Relaxed structures: Hf3Bi on amorphous HfO2

The learned potential PET-MAD made the oxide and the electrode by melting and quenching. DFT then relaxed the atoms toward forces of 0.1 eV/Å.

A periodic stack of oxide and electrode (Bi12Hf77O84), relaxed in r2SCAN:
173
Lattice="10.5 0 0 0 10.5 0 0 0 25.981" pbc="T T T"
O 8.805 3.319 0.121
Hf 3.803 5.848 0.095
Hf 5.304 0.372 0.318
Hf 6.755 7.25 0.922
O 6.773 9.431 0.884
O 1.142 2.437 0.978
O 0.028 7.996 1.169
O 0.535 4.92 1.527
O 5.42 5.856 1.491
O 8.898 1.043 1.647
O 3.301 4.49 1.639
O 3.041 7.109 1.69
O 4.398 9.726 1.815
O 1.647 10.248 1.78
Hf 10.107 9.865 2.023
O 5.756 1.4 2.107
O 8.451 6.718 2.197
Hf 1.781 3.533 2.573
Hf 10.426 6.467 2.551
Hf 2.887 8.912 2.833
O 6.294 7.813 2.864
Hf 6.39 9.845 2.966
Hf 4.136 5.78 3.08
O 8.479 9.21 3.212
Hf 8.872 2.135 3.458
O 1.004 7.931 3.518
O 2.762 2.052 3.59
Hf 4.753 2.068 3.716
O 0.085 3.303 3.694
O 10.255 0.476 3.776
O 5.04 4.111 3.894
O 2.301 5.119 3.94
Hf 7.948 7.303 4.142
O 7.446 0.829 4.222
O 3.958 7.584 4.169
O 4.899 0.123 4.27
O 7.802 3.613 4.337
O 9.543 5.841 4.328
O 2.164 9.925 4.617
Hf 1.248 1.29 5.205
O 6.523 6.28 5.154
O 6.678 8.889 5.165
Hf 8.835 10.171 5.279
O 9.416 8.235 5.351
O 9.62 2.053 5.518
Hf 0.999 8.514 5.528
Hf 9.497 4.145 5.577
Hf 6.198 4.272 5.706
O 5.462 2.274 5.754
Hf 5.035 7.576 5.874
Hf 2.292 5.023 6.01
Hf 5.864 0.251 6.124
O 2.118 2.929 6.072
O 4.37 5.506 6.179
O 0.164 10.29 6.248
O 2.244 7.16 6.336
O 7.976 4.583 6.782
O 0.441 5.014 6.751
O 4.535 9.345 6.756
O 7.753 0.103 6.901
Hf 2.435 2.408 8.108
Hf 0.738 10.353 8.243
Hf 5.338 2.396 8.329
Hf 4.2 5.049 8.296
Hf 2.018 7.687 8.41
Hf 3.836 10.136 8.602
Bi 9.525 7.746 8.658
Hf 7.717 0.936 8.796
Hf 7.77 4.097 8.782
Hf 0.839 5.136 8.855
Bi 5.723 7.462 9.023
Hf 10.162 2.275 9.691
Hf 5.426 4.509 10.719
Hf 3.371 6.512 10.853
Hf 9.253 9.991 10.898
Hf 6.224 9.671 11.038
Hf 1.416 0.706 11.105
Hf 7.909 7.106 11.085
Bi 4.308 1.629 11.22
Bi 9.611 4.622 11.33
Hf 0.672 7.455 11.361
Hf 7.31 2.292 11.471
Hf 2.028 3.941 11.851
Hf 3.244 9.196 12.178
Hf 5.3 7.454 13.115
Hf 10.318 2.288 13.234
Hf 7.258 5.137 13.215
Hf 4.583 3.937 13.379
Hf 0.57 9.594 13.523
Bi 8.245 0.358 13.695
Hf 2.594 1.345 13.813
Hf 5.389 0.265 13.88
Hf 2.436 6.541 13.961
Hf 8.032 7.952 13.996
Hf 10.1 5.396 14.174
Hf 7.211 2.907 14.885
Hf 2.015 3.878 15.137
Hf 3.241 9.059 15.201
Hf 5.182 5.745 15.52
Bi 0.08 8.06 15.869
Bi 4.529 2.442 16.132
Bi 6.046 8.652 16.098
Bi 1.322 0.668 16.374
Bi 9.774 3.018 16.464
Bi 7.912 5.59 16.471
Bi 3.004 6.294 17.226
Hf 0.261 5.656 17.393
O 6.091 2.03 18.74
O 8.548 0.114 19.179
O 0.175 5.413 19.439
Hf 4.492 2.825 19.533
O 5.791 9.379 19.669
Hf 6.751 0.551 19.848
O 7.808 6.955 19.8
O 2.619 2.014 19.866
Hf 1.313 3.655 19.92
O 3.15 4.486 19.852
O 5.053 6.787 19.901
Hf 10.17 0.202 20.196
O 10.441 2.201 20.408
O 1.6 10.006 20.424
Hf 9.308 6.284 20.748
O 5.505 4.14 20.768
Hf 6.362 7.91 20.813
O 4.858 1.249 20.918
O 9.965 8.587 20.899
Hf 4.11 5.744 21.184
Hf 3.055 0.638 21.406
O 7.392 1.744 21.43
O 8.807 4.364 21.377
O 2.335 6.61 21.619
Hf 1.392 8.37 21.685
Hf 7.012 3.627 21.905
O 1.115 3.886 21.886
O 7.133 9.724 21.951
O 9.778 0.503 22.133
O 3.146 9.306 22.338
O 8.076 7.218 22.372
Hf 10.022 2.602 22.52
O 0.021 6.55 22.472
O 5.053 7.326 22.478
O 3.542 4.633 22.887
Hf 8.985 9.084 22.863
O 2.719 1.709 22.993
Hf 6.724 0.809 23.26
Hf 1.57 5.401 23.283
O 5.665 2.67 23.367
O 0.577 9.005 23.351
O 7.19 4.89 23.457
O 8.22 2.466 23.632
O 10.088 4.315 23.787
Hf 4.151 8.397 23.941
Hf 8.866 6.112 23.973
Hf 3.778 3.046 24.112
O 8.216 10.404 24.232
O 5.27 10.132 24.277
O 2.651 6.936 24.49
O 0.231 1.942 24.589
O 9.162 8.002 24.623
O 2.214 4.209 24.978
Hf 6.958 3.817 25.116
O 0.313 6.097 25.098
Hf 0.715 8.13 25.235
O 2.45 9.42 25.22
O 4.991 4.263 25.384
O 6.758 1.635 25.522
O 5.115 7.394 25.479
Hf 8.917 1.282 25.556
O 3.643 1.523 25.701
Hf 0.254 3.932 25.731
O 7.681 5.787 25.683
Hf 1.751 0.704 25.875
O 10.35 10.239 25.933

A periodic stack of oxide and electrode (Bi12Hf77O84), relaxed in r2SCAN:
173
Lattice="10.5 0 0 0 10.5 0 0 0 25.5998" pbc="T T T"
Hf 2.747 0.049 0.015
Hf 7.326 0.62 0.04
O 6.818 9.12 0.119
Hf 5.561 3.299 0.215
O 0.792 0.919 0.374
O 9.48 8.012 0.417
O 5.327 1.258 0.542
O 1.166 5.753 0.937
O 3.972 8.88 0.935
Hf 2.738 7.265 0.963
O 4.045 3.185 1.607
O 7.043 6.765 1.668
O 8.335 0.984 1.775
O 4.324 6.367 1.799
Hf 5.701 8.355 1.767
O 2.783 0.469 1.992
O 9.422 3.41 1.984
O 6.383 3.971 2.021
Hf 10.407 1.458 2.096
Hf 10.095 8.14 2.417
O 1.707 8.151 2.425
O 5.955 10.196 2.484
Hf 4.495 1.278 2.584
Hf 0.379 4.69 2.557
O 9.474 6.215 2.735
O 1.165 2.83 2.936
Hf 4.439 4.669 2.943
O 0.153 10.152 2.946
O 8.266 8.611 3.097
Hf 7.789 3.071 3.175
O 2.497 5.173 3.482
Hf 7.557 6.524 3.717
O 5.878 7.868 3.818
Hf 7.61 10.44 3.828
O 6.3 1.793 3.86
Hf 1.918 9.704 4.015
O 8.979 1.599 4.096
O 3.888 2.77 4.108
O 3.861 0.043 4.269
O 5.719 5.389 4.319
O 0.364 7.879 4.437
O 8.117 4.497 4.483
O 0.377 4.785 4.627
O 1.411 1.198 4.901
Hf 2.061 3.156 4.92
O 3.022 8.056 4.857
Hf 1.779 6.435 4.984
O 6.275 10.127 5.301
O 8.862 9.834 5.382
O 8.473 6.88 5.48
Hf 4.907 8.585 5.456
Hf 5.041 1.343 5.654
Hf 10.02 0.969 5.877
O 0.936 9.695 6.026
O 2.614 4.895 6.212
Hf 9.419 4.943 6.207
O 5.277 3.274 6.312
Hf 9.808 8.343 6.296
O 9.827 2.955 6.402
Hf 5.974 5.115 6.4
O 0.406 6.502 6.608
O 5.067 6.985 6.734
O 4.195 10.085 6.758
Hf 2.255 0.6 7.005
O 7.691 4.894 7.357
Hf 3.633 3.211 7.738
Hf 1.655 5.53 8.046
Bi 7.392 1.426 8.211
Hf 0.423 2.778 8.234
Bi 7.628 8.442 8.493
Hf 4.944 9.994 8.69
Hf 4.426 6.369 8.82
Bi 2.033 8.583 9.204
Hf 10.016 0.102 9.446
Hf 6.906 4.744 9.443
Hf 2.576 0.956 9.907
Bi 10.299 5.069 10.233
Hf 5.25 2.074 10.302
Hf 2.833 3.953 10.353
Hf 8.62 2.518 10.683
Hf 9.378 7.737 10.842
Hf 6.306 7.3 11.085
Hf 7.193 10.23 11.073
Hf 2.463 6.554 11.537
Hf 4.1 9.165 11.57
Bi 0.777 2.203 11.983
Hf 5.005 4.698 12.054
Hf 0.995 9.486 12.125
Hf 8.064 5.189 12.264
Hf 3.635 1.38 12.691
Hf 6.622 2.473 12.991
Hf 8.994 0.694 13.18
Hf 0.257 6.701 13.438
Hf 8.002 8.041 13.523
Hf 2.324 4.33 13.919
Hf 4.281 6.912 13.918
Hf 5.926 10.228 13.887
Hf 9.653 3.675 14.443
Hf 3.001 9.459 14.52
Hf 1.227 1.496 14.777
Hf 6.397 5.008 14.755
Bi 10.394 9.292 15.106
Hf 4.368 2.115 15.301
Bi 7.435 1.899 15.834
Bi 5.83 8.207 16.031
Bi 1.542 6.223 16.267
Bi 8.679 6.084 16.355
Bi 4.156 4.673 16.694
Bi 2.747 0.367 17.077
Hf 1.467 3.224 17.296
O 10.124 3.031 18.229
Hf 6.101 6.292 18.372
O 6.61 10.06 18.524
Hf 8.829 4.5 18.787
Hf 7.116 1.406 18.98
O 5.126 2.075 19.288
O 1.976 2.797 19.298
O 7.218 3.529 19.351
O 4.91 7.603 19.402
O 5.028 5.141 19.674
O 7.65 6.225 19.728
Hf 3.252 1.255 19.788
O 2.063 5.705 20.115
Hf 5.655 9.394 20.094
O 1.122 0.445 20.188
O 8.849 1.517 20.214
Hf 0.215 2.389 20.243
O 10.157 4.463 20.323
O 3.888 10.043 20.528
Hf 3.739 6.42 20.68
O 6.546 0.619 20.837
Hf 5.467 3.49 20.761
O 9.843 7.592 20.903
Hf 0.465 9.376 21.19
Hf 0.568 5.981 21.412
O 1.941 7.888 21.431
O 3.854 2.347 21.471
Hf 7.987 6.911 21.648
O 6.572 8.466 21.684
O 4.12 4.787 21.982
O 1.09 2.35 22.135
O 9.273 9.968 22.099
Hf 7.957 1.03 22.184
O 6.803 2.963 22.175
O 9.204 5.422 22.448
O 6.636 5.609 22.485
O 4.284 7.393 22.495
Hf 2.797 3.198 22.942
O 1.585 4.938 22.865
O 9.164 2.471 23.033
O 1.056 9.821 23.087
Hf 2.513 8.184 23.401
Hf 7.919 4.101 23.484
O 0.507 7.213 23.541
O 6.723 0.202 23.605
Hf 5.81 8.916 23.608
Hf 4.872 5.701 23.72
O 8.215 7.885 23.652
Hf 0.335 1.65 24.024
O 3.932 9.581 23.982
O 2.519 1.559 24.194
Hf 9.903 8.905 24.222
O 4.165 3.874 24.412
Hf 0.52 5.388 24.628
O 3.019 6.558 24.618
O 9.209 0.283 24.655
O 5.749 7.254 24.725
O 0.596 3.428 24.79
O 6.491 4.961 24.899
O 7.318 2.571 24.997
O 9.04 5.323 25.005
O 1.674 8.827 25.31
Hf 7.705 6.802 25.411

A periodic stack of oxide and electrode (Bi12Hf77O84), relaxed in r2SCAN:
173
Lattice="10.5 0 0 0 10.5 0 0 0 25.1846" pbc="T T T"
Hf 2.821 9.935 0.076
O 1.072 0.445 0.205
Hf 0.966 4.395 0.248
O 5.962 0.448 0.46
Hf 6.381 9.002 0.642
O 9.92 6.172 0.73
O 7.194 4.959 0.961
O 10.118 3.292 1.273
O 2.619 3.364 1.263
O 4.441 5.852 1.338
O 8.003 1.891 1.355
O 1.839 5.941 1.379
O 7.553 7.455 1.387
Hf 10.116 1.082 1.484
O 4.952 2.485 1.604
Hf 0.517 7.661 1.627
O 2.558 8.412 1.562
O 3.331 0.31 1.85
O 10.031 9.471 1.906
Hf 8.302 3.826 2.149
Hf 6.117 6.392 2.314
O 5.218 8.294 2.274
O 7.279 9.907 2.328
Hf 6.256 1.177 2.46
O 1.114 1.505 2.796
Hf 3.131 2.173 2.879
Hf 3.199 5.408 3.02
Hf 3.641 9.254 3.177
O 9.592 4.723 3.428
O 7.199 5.152 3.497
O 9.933 7.49 3.546
O 9.385 0.846 3.645
O 7.209 2.685 3.595
Hf 8.683 9.315 3.626
O 1.838 4.112 3.708
O 4.77 0.631 3.799
O 4.318 3.694 3.813
O 2.413 7.04 3.803
O 1.817 9.49 4.024
O 4.937 6.172 4.065
O 7.459 7.749 4.378
Hf 0.815 0.608 4.7
O 7.253 0.064 4.788
Hf 8.626 6.049 4.784
O 2.481 1.814 4.881
Hf 0.275 3.952 4.852
Hf 5.949 4.117 4.935
Hf 1.041 7.822 5.053
O 4.421 8.939 5.091
Hf 8.211 1.804 5.303
O 10.128 9.464 5.408
O 0.132 5.904 5.555
Hf 5.779 7.502 5.586
O 10.227 2.111 5.721
O 8.515 4.018 5.681
Hf 5.48 0.1 5.868
O 6.224 2.271 5.855
O 6.81 5.74 5.99
Hf 3.057 2.929 6.5
O 4.569 4.257 6.537
O 1.289 3.872 6.635
O 4.18 1.286 6.989
O 4.756 7.168 7.294
Hf 1.197 5.741 7.625
Hf 2.939 8.169 7.577
Hf 0.309 9.517 7.591
Hf 7.836 4.627 7.67
Bi 7.903 0.297 7.986
Hf 5.802 2.6 8.021
Hf 0.331 2.449 8.055
Bi 8.918 7.285 8.071
Hf 4.55 5.394 8.384
Hf 2.901 0.648 8.522
Hf 5.954 8.375 8.691
Hf 8.198 2.633 9.851
Hf 2.44 3.843 9.932
Hf 10.048 4.878 9.899
Hf 1.053 7.588 10.005
Hf 5.748 0.531 10.238
Bi 0.485 0.098 10.36
Hf 7.09 6.248 10.475
Hf 8.386 9.146 10.471
Hf 3.645 9.052 10.669
Hf 5.455 3.617 10.901
Hf 4.063 6.232 11.445
Bi 3.351 1.422 11.779
Hf 0.348 2.516 11.942
Bi 7.651 0.922 12.42
Hf 1.05 5.749 12.449
Bi 8.551 4.465 12.458
Hf 6.138 8.398 12.452
Hf 9.138 7.48 12.658
Hf 1.384 8.826 12.83
Hf 3.34 3.964 13.22
Hf 5.946 5.342 13.644
Hf 5.409 1.97 14.236
Bi 4.051 9.605 14.265
Hf 9.833 10.197 14.315
Hf 3.181 6.762 14.389
Hf 1.91 1.537 14.511
Hf 9.022 2.524 14.633
Hf 0.083 7.301 15.107
Bi 1.113 4.401 15.435
Bi 7.557 7.835 15.355
Bi 7.492 0.496 16.19
Bi 7.057 4.079 16.162
Hf 3.916 4.092 16.445
Hf 1.549 9.571 16.401
Bi 3.921 1.067 16.843
Hf 2.322 6.715 17.304
O 4.516 3.873 18.391
O 0.925 9.972 18.37
O 0.846 6.317 18.674
O 6.343 6.083 18.826
O 3.381 7.558 18.76
O 9.405 4.246 18.944
O 1.431 2.519 18.97
O 6.95 2.266 19.15
O 5.896 9.283 19.296
Hf 0.836 4.357 19.351
Hf 7.511 4.444 19.383
Hf 0.347 8.162 19.37
O 8.916 8.368 19.357
Hf 4.991 2.261 19.483
Hf 4.291 5.634 19.493
Hf 7.098 7.725 19.808
Hf 1.198 0.851 19.899
Hf 4.095 9.105 19.964
O 3.519 0.725 20.105
O 9.788 1.029 20.529
O 5.571 4.191 20.549
O 2.739 4.838 20.604
O 8.069 5.947 20.733
O 1.728 9.169 20.703
Hf 7.872 1.495 20.831
O 4.888 7.254 20.76
O 0.251 7.116 21.248
O 0.327 4.186 21.315
O 5.623 1.664 21.38
O 7.94 3.347 21.383
O 7.043 8.381 21.724
O 1.836 1.749 21.816
O 4.509 9.573 21.959
Hf 9.547 5.59 22.1
Hf 3.798 0.997 22.261
Hf 6.202 4.047 22.514
Hf 2.098 4.113 22.488
O 7.692 0.548 22.624
Hf 1.27 8.27 22.616
Hf 5.19 7.715 22.731
O 3.994 3.155 22.758
O 10.254 9.742 22.785
O 3.059 7.256 22.983
O 5.444 5.744 23.091
Hf 8.363 9.067 23.069
O 2.25 10.097 23.229
O 8.078 4.922 23.435
O 9.32 7.277 23.405
Hf 0.653 1.024 23.465
O 0.67 5.295 23.564
O 1.389 2.875 24.054
O 6.827 7.805 24.146
O 6.159 2.867 24.197
O 3.752 1.15 24.387
O 3.011 4.851 24.389
Hf 7.498 1.318 24.545
O 9.496 1.577 24.483
O 1.371 8.045 24.768
O 4.438 8.49 24.791
Hf 8.174 6.327 24.885
O 8.096 9.831 24.892
Hf 4.113 3.026 24.968
Hf 3.117 6.806 25.052

A periodic stack of oxide and electrode (Bi12Hf77O84), relaxed in r2SCAN:
173
Lattice="10.5 0 0 0 10.5 0 0 0 25.7739" pbc="T T T"
O 9.562 0.423 0.054
Hf 5.76 4.408 0.091
O 4.853 0.413 0.191
O 9.134 8.38 0.216
Hf 3.3 2.004 0.341
Hf 3.231 7.118 0.337
O 1.355 1.402 0.712
Hf 7.462 7.212 0.796
O 8.997 2.904 1.009
O 9.21 6.057 1.177
O 7.298 10.187 1.161
O 1.528 6.469 1.345
O 3.255 8.881 1.416
O 5.558 2.856 1.487
O 4.042 5.723 1.601
Hf 7.395 1.776 1.694
O 5.683 7.795 1.699
O 3.003 3.424 1.848
O 6.827 5.378 1.78
O 0.738 9.518 1.783
Hf 5.174 9.831 1.823
Hf 9.265 9.57 2.138
O 3.53 0.916 2.273
Hf 9.025 4.484 2.362
O 0.44 3.871 2.702
Hf 2.183 5.16 2.739
O 8.126 7.962 2.692
O 8.772 0.786 3.014
Hf 2.263 10.009 3.049
O 5.989 0.902 3.059
O 7.688 3.145 3.111
Hf 5.399 6.065 3.101
Hf 4.36 2.659 3.274
O 4.441 9.503 3.769
O 1.265 0.997 3.956
O 5.569 4.274 4.125
O 3.502 6.326 4.07
O 9.761 9.217 4.223
O 2.821 3.777 4.326
O 8.542 5.311 4.264
Hf 0.937 2.847 4.419
O 1.005 5.563 4.471
O 5.974 7.309 4.602
Hf 7.963 7.878 4.658
O 2.123 8.728 4.7
O 4.282 1.711 5.006
O 9.534 2.636 5
Hf 7.355 3.642 5.035
Hf 5.649 0.359 5.053
Hf 8.996 0.615 5.082
Hf 4.039 8.1 5.247
O 7.422 9.683 5.198
O 7.164 1.7 5.445
Hf 2.586 5.301 5.937
O 9.373 7.305 5.912
Hf 9.962 5.337 6.012
Hf 0.522 8.531 5.973
O 1.045 3.848 6.33
O 4.67 9.637 6.42
O 0.004 10.486 6.362
O 8.205 4.364 6.698
O 3.914 6.697 6.667
O 1.107 6.619 6.754
Bi 4.125 3.475 8.007
Hf 3.972 10.441 8.227
Hf 0.804 0.26 8.282
Hf 0.896 3.618 8.421
Bi 7.944 0.669 8.545
Bi 7.561 7.158 8.637
Hf 8.536 4.231 8.726
Hf 4.196 7.217 8.662
Hf 0.53 6.651 8.897
Hf 5.842 2.119 10.078
Hf 5.802 5.159 10.085
Hf 9.56 9.043 10.137
Hf 2.327 8.905 10.168
Hf 2.554 1.802 10.263
Hf 5.958 9.171 10.259
Hf 2.736 5.278 10.352
Hf 9.96 1.943 10.53
Hf 0.063 4.608 11.184
Hf 8.038 6.949 11.802
Hf 7.709 0.28 11.942
Bi 7.759 3.723 11.954
Hf 4.49 6.921 12.058
Hf 0.583 7.338 12.088
Hf 0.649 0.019 12.194
Hf 4.448 0.591 12.233
Hf 4.59 3.675 12.434
Hf 1.602 2.615 12.946
Bi 2.86 8.951 13.319
Hf 6.179 8.792 13.645
Bi 2.269 5.377 13.675
Hf 9.542 1.835 13.963
Hf 9.189 9.042 14.019
Hf 6.528 1.916 14.108
Hf 9.549 5.517 14.067
Hf 6.394 5.649 14.123
Bi 3.642 2.119 15.029
Hf 1.266 10.496 15.16
Hf 4.07 7.487 15.56
Bi 0.544 7.525 15.847
Bi 8.124 3.764 16.034
Hf 5.228 10.344 15.988
Bi 7.223 8.055 16.436
Hf 8.214 0.783 16.509
Bi 4.416 5.076 17.025
Hf 5.703 2.374 17.384
Bi 3.008 9.832 17.735
O 9.33 1.031 18.215
Hf 5.178 7.659 18.536
O 0.104 8.527 19.045
Hf 0.073 10.397 19.336
O 5.719 2.077 19.465
O 7.798 3.876 19.545
Hf 7.914 1.953 19.58
O 3.009 3.699 19.946
O 1.517 5.666 19.878
O 5.702 5.993 19.921
O 6.15 9.044 19.89
Hf 3.66 5.71 20.175
O 3.651 7.744 20.177
Hf 0.044 6.988 20.271
O 8.481 7.279 20.273
O 8.768 10.353 20.427
O 3.248 0.65 20.58
O 10.109 2.379 20.607
Hf 7.512 5.428 20.733
Hf 4.24 2.39 20.806
Hf 1.029 3.846 20.823
Hf 4.347 9.465 20.794
O 9.701 5.162 21.073
O 0.725 0.171 21.253
Hf 7.547 8.768 21.309
O 7.547 1.719 21.707
O 0.799 7.741 21.856
O 2.392 2.665 22.134
Hf 9.508 0.991 22.166
O 4.931 3.724 22.172
O 6.971 6.935 22.211
O 3.501 6.115 22.286
O 5.693 9.061 22.445
Hf 2.225 0.705 22.53
O 7.577 4.348 22.482
O 3.095 9.333 22.483
O 4.66 1.144 22.615
O 1.06 4.617 22.643
O 8.623 9.712 22.928
Hf 2.273 7.544 23.094
Hf 6.434 2.625 23.181
Hf 9.507 4.74 23.169
O 9.487 2.603 23.544
Hf 3.045 4.313 23.625
O 0.497 0.618 23.728
Hf 5.736 7.04 23.737
O 9.577 6.603 23.794
Hf 4.839 10.182 24.044
O 6.704 0.739 24.201
O 4.064 8.15 24.474
O 2.847 0.376 24.565
O 2.079 6.033 24.582
O 4.501 5.612 24.704
O 4.447 3.105 24.759
Hf 8.051 9.914 24.839
O 1.955 3.139 24.881
O 1.363 8.274 24.916
O 6.589 8.517 24.93
O 7.055 3.308 24.957
O 6.906 6.015 25.046
O 10.279 4.558 25.127
Hf 10.469 2.572 25.346
Hf 0.062 6.571 25.489
Hf 1.027 10.181 25.515

A periodic stack of oxide and electrode (Bi12Hf77O84), relaxed in r2SCAN:
173
Lattice="10.5 0 0 0 10.5 0 0 0 26.1166" pbc="T T T"
Hf 6.112 4.056 0.172
O 7.884 5.228 0.339
Hf 7.687 1.084 0.415
Hf 1.325 1.413 0.357
Hf 10.405 8.627 0.477
O 9.565 2.149 0.911
O 8.871 9.968 1.024
O 1.125 10.092 1.135
O 6.891 7.421 1.448
O 6.427 2.471 1.48
O 1.423 7.672 1.49
O 2.323 5.199 1.624
O 6.393 10.336 1.555
O 9.892 4.716 1.698
O 9.387 7.346 1.762
O 3.894 9.792 1.775
O 6.074 4.867 2.105
O 1.421 2.16 2.291
Hf 7.966 5.752 2.38
Hf 7.84 8.911 2.432
Hf 0.804 6.081 2.616
Hf 10.039 2.958 2.827
Hf 2.314 8.982 2.803
Hf 5.201 0.026 3.317
O 4.11 1.81 3.282
Hf 5.717 3.249 3.351
O 8.318 4.098 3.639
O 0.919 4.199 3.773
O 9.16 9.288 3.917
Hf 2.462 2.88 4.021
O 1.941 7.274 3.976
O 6.571 9.224 4.011
O 1.295 10.105 3.955
O 6.493 1.469 4.116
O 9.209 1.586 4.084
O 4.074 4.192 4.104
O 7.645 6.77 4.102
O 10.089 6.396 4.242
O 3.883 9.276 4.297
Hf 10.311 0.163 5.035
O 1.062 1.968 5.235
O 6.321 3.753 5.36
Hf 8.868 5.304 5.384
Hf 7.971 8.413 5.461
Hf 7.693 2.112 5.621
Hf 0.896 7.251 5.758
O 4.55 6.429 5.862
O 9.213 3.401 6.134
Hf 4.555 4.564 6.101
Hf 4.196 8.363 6.061
O 8.221 0.064 6.19
O 2.696 3.734 6.154
O 10.105 8.766 6.195
O 0.305 5.448 6.481
O 8.145 6.609 6.649
Hf 0.745 3.422 6.707
O 2.396 8.033 6.705
O 6.224 8.457 6.659
O 6.896 1.823 7.453
Hf 6.36 10.373 7.664
Hf 9.315 9.791 8.003
Hf 7.236 7.461 8.293
Bi 1.155 1.048 8.468
Bi 6.309 4.731 8.911
Bi 4.465 8.754 9.45
Hf 7.477 1.956 9.606
Bi 9.978 3.93 9.689
Bi 10.047 7.784 9.911
Bi 3.17 4.808 9.991
Hf 7.334 9.493 10.503
Hf 4.82 1.055 10.662
Hf 9.879 0.679 10.99
Hf 5.468 6.669 11.35
Hf 5.789 3.526 11.572
Hf 2.682 7.501 11.734
Hf 1.748 2.769 11.786
Hf 8.295 6.115 11.849
Bi 2.199 10.415 11.921
Hf 9.191 3.281 12.537
Hf 7.168 1.042 12.578
Hf 4.987 9.397 12.739
Bi 0.714 5.5 12.822
Hf 10.493 8.476 12.864
Hf 3.648 4.803 13.252
Hf 7.658 8.504 13.76
Hf 0.081 1.008 13.932
Hf 4.096 1.955 13.902
Hf 6.698 4.406 14.063
Hf 5.208 7.044 14.611
Hf 9.213 6.098 14.927
Hf 2.51 9.937 14.852
Hf 1.561 3.487 14.969
Hf 2.217 6.926 14.976
Hf 7.93 0.613 15.524
Bi 10.282 8.886 15.736
Bi 9.245 3.251 15.899
Hf 5.163 9.968 15.874
Hf 4.052 4.728 16.146
Bi 5.808 2.444 16.555
Hf 6.94 5.681 16.807
Hf 7.649 8.643 17.029
Hf 2.895 1.448 17.241
Hf 10.468 0.801 17.404
Bi 1.381 5.602 17.47
Hf 4.805 7.383 17.689
Hf 2.185 8.966 17.686
O 7.507 5.127 18.685
O 8.359 8.805 19.124
O 10.107 0.259 19.532
O 3.316 1.981 19.453
Hf 7.524 6.965 19.583
O 1.522 8.879 19.63
O 5.466 7.327 19.651
O 7.057 1.831 19.83
Hf 1.798 0.593 20.002
Hf 8.066 0.164 20.206
Hf 7.382 3.808 20.215
O 9.427 3.836 20.177
O 9.704 6.793 20.207
O 6.072 9.935 20.223
Hf 0.285 5.138 20.394
Hf 10.276 8.735 20.614
O 5.248 3.374 20.739
O 2.451 5.096 20.696
Hf 5.234 1.196 20.828
Hf 4.494 8.632 20.847
O 3.568 10.349 20.779
Hf 3.257 3.299 21.073
O 7.122 5.758 21.13
O 1.363 2.402 21.201
O 8.42 9.194 21.714
O 0.934 10.356 21.824
O 8.987 1.265 21.95
O 7.628 3.657 22.205
O 3.019 7.959 22.339
O 6.535 0.802 22.419
O 3.963 1.766 22.402
O 0.581 5.522 22.438
O 4.738 6.087 22.532
O 0.301 8.072 22.453
Hf 2.654 5.864 22.607
O 5.348 9.012 22.607
Hf 0.23 1.647 22.703
Hf 6.628 5.316 23.003
O 2.983 3.944 23.209
Hf 7.232 9.453 23.317
Hf 7.679 2.174 23.494
O 6.901 7.384 23.485
Hf 1.717 9.302 23.482
Hf 10.097 6.747 23.856
O 9.691 2.848 23.952
O 5.879 3.519 23.957
Hf 4.674 7.609 24.004
O 8.479 5.519 24.093
O 0.973 0.587 24.347
Hf 4.185 2.472 24.283
O 8.05 0.362 24.612
O 2.984 6.407 24.578
O 3.473 9.249 24.662
O 0.876 8.205 24.872
O 8.913 8.119 24.99
O 5.707 5.933 25.104
O 5.661 1.217 25.228
O 0.346 5.645 25.343
O 5.956 8.781 25.285
O 7.723 2.936 25.472
Hf 7.311 7.058 25.613
O 1.134 3.314 25.743
Hf 9.578 4 25.684
O 3.186 1.256 25.766
O 4.083 3.831 25.884
Hf 2.352 4.935 25.875
Hf 4.609 10.208 26.054
